Relaxed structures: ZnS0.1875Se0.5Te0.3125/ZnSe on ZnSe(001)

Each layer is strained to the substrate's lattice, and an alloy is one quasirandom cell.

Bulk ZnS0.1875Se0.5Te0.3125, strained in its (001) plane (3 S, 8 Se, 5 Te and 16 Zn atoms), relaxed in r2SCAN+rVV10:
32
Lattice="7.9861 0 0 0 7.9861 0 0 0 11.661" pbc="T T T"
Zn 0.046 0.139 0.828
Zn 0.027 3.846 0.767
Zn 3.973 3.891 0.803
Zn 3.934 0.097 0.868
S 1.993 0.057 2.195
Se 5.983 0.055 2.19
Se 1.998 3.944 2.208
Se 5.99 3.943 2.199
Zn 5.907 6.014 3.547
Zn 2.067 6.052 3.479
Zn 1.996 1.946 3.605
Zn 5.982 1.974 3.671
Se 0.018 1.967 5.042
Se 3.969 1.975 5.042
Se 3.968 6.011 5.044
Te 0.017 6.011 5.053
Zn 4.065 3.971 6.445
Zn 3.851 0.025 6.511
Zn 7.908 3.888 6.516
Zn 0.152 0.099 6.6
S 2.014 0.093 8.007
Te 5.978 0.054 8.005
Te 2.008 3.947 8.016
Se 5.977 3.899 8.006
Zn 1.994 6.17 9.326
Zn 5.995 5.885 9.391
Zn 1.95 1.877 9.594
Zn 6.056 2.044 9.666
S 0.029 1.973 11.002
Se 3.979 1.973 10.986
Te 0.022 6.005 10.986
Te 3.973 6.007 10.98

A superlattice of the two layers (4 S, 38 Se, 6 Te and 48 Zn atoms), relaxed in r2SCAN:
96
Lattice="7.9861 0 0 0 7.9861 0 0 0 34.4325" pbc="T T T"
Zn 4.01 3.977 0.72
Zn 0.073 0.007 0.814
Zn 3.914 0.024 0.768
Zn 7.976 4 0.771
Se 5.966 0.02 2.121
Se 2.022 3.994 2.138
S 2.017 0.027 2.158
Se 5.969 3.986 2.185
Zn 2.006 1.969 3.524
Zn 5.895 6.033 3.544
Zn 2.085 6.054 3.475
Zn 5.974 1.964 3.592
Se 0.019 1.981 4.97
Se 3.969 1.979 4.992
Te 0.019 6.024 5.031
Se 3.969 6.024 5.05
Zn 4.065 3.968 6.418
Zn 3.851 0.044 6.502
Zn 7.904 3.886 6.481
Zn 0.152 0.128 6.558
S 2.006 0.107 7.983
Te 5.986 0.071 7.986
Se 5.978 3.907 7.983
Te 2.003 3.958 7.989
Zn 1.99 6.184 9.31
Zn 5.995 5.894 9.374
Zn 1.95 1.891 9.569
Zn 6.058 2.056 9.655
S 0.032 1.979 10.987
Se 3.976 1.98 10.97
Te 0.022 6.013 10.975
Te 3.971 6.021 10.968
Zn 0.037 3.848 12.415
Zn 3.954 3.898 12.448
Zn 0.037 0.147 12.481
Zn 3.952 0.112 12.527
S 1.996 0.07 13.843
Se 5.987 3.934 13.82
Se 5.991 0.07 13.874
Se 1.995 3.937 13.882
Zn 2.066 6.075 15.126
Zn 5.918 5.98 15.175
Zn 1.996 1.926 15.293
Zn 5.984 2.018 15.349
Se 0.011 1.985 16.739
Se 3.976 1.987 16.736
Te 0.013 5.994 16.697
Se 3.98 6.001 16.663
Zn 3.974 4.01 18.117
Zn 3.996 7.968 18.142
Zn 7.978 0.074 18.242
Zn 0.022 3.909 18.225
Se 5.961 0.003 19.612
Se 2.026 3.975 19.613
Se 5.964 3.978 19.578
Se 2.019 7.983 19.606
Zn 2.022 1.98 21.034
Zn 5.963 2 21.027
Zn 1.999 5.981 21.02
Zn 5.985 5.972 21.007
Se 7.984 1.987 22.422
Se 3.995 5.977 22.439
Se 7.982 5.977 22.428
Se 3.995 1.987 22.468
Zn -0.001 3.978 23.849
Zn 7.984 7.976 23.847
Zn 3.992 3.99 23.867
Zn 3.994 7.965 23.865
Se 1.991 3.981 25.277
Se 5.993 3.98 25.276
Se 1.991 7.972 25.276
Se 5.993 7.972 25.276
Zn 1.995 1.983 26.697
Zn 5.989 1.982 26.694
Zn 1.993 5.975 26.697
Zn 5.991 5.975 26.694
Se 3.993 1.988 28.114
Se 7.983 1.988 28.113
Se 3.993 5.978 28.11
Se 7.983 5.978 28.111
Zn 4 3.984 29.534
Zn 7.975 3.985 29.53
Zn 0.001 7.975 29.524
Zn 3.99 7.974 29.528
Se 1.991 3.994 30.938
Se 1.991 7.977 30.944
Se 5.992 7.979 30.939
Se 5.991 3.995 30.967
Zn 1.982 1.998 32.346
Zn 6.003 1.978 32.362
Zn 1.99 5.981 32.367
Zn 5.994 6.006 32.384
Se 3.984 1.987 33.748
Se 0.009 1.991 33.798
Se 0.008 6.006 33.802
Se 3.983 6.005 33.783
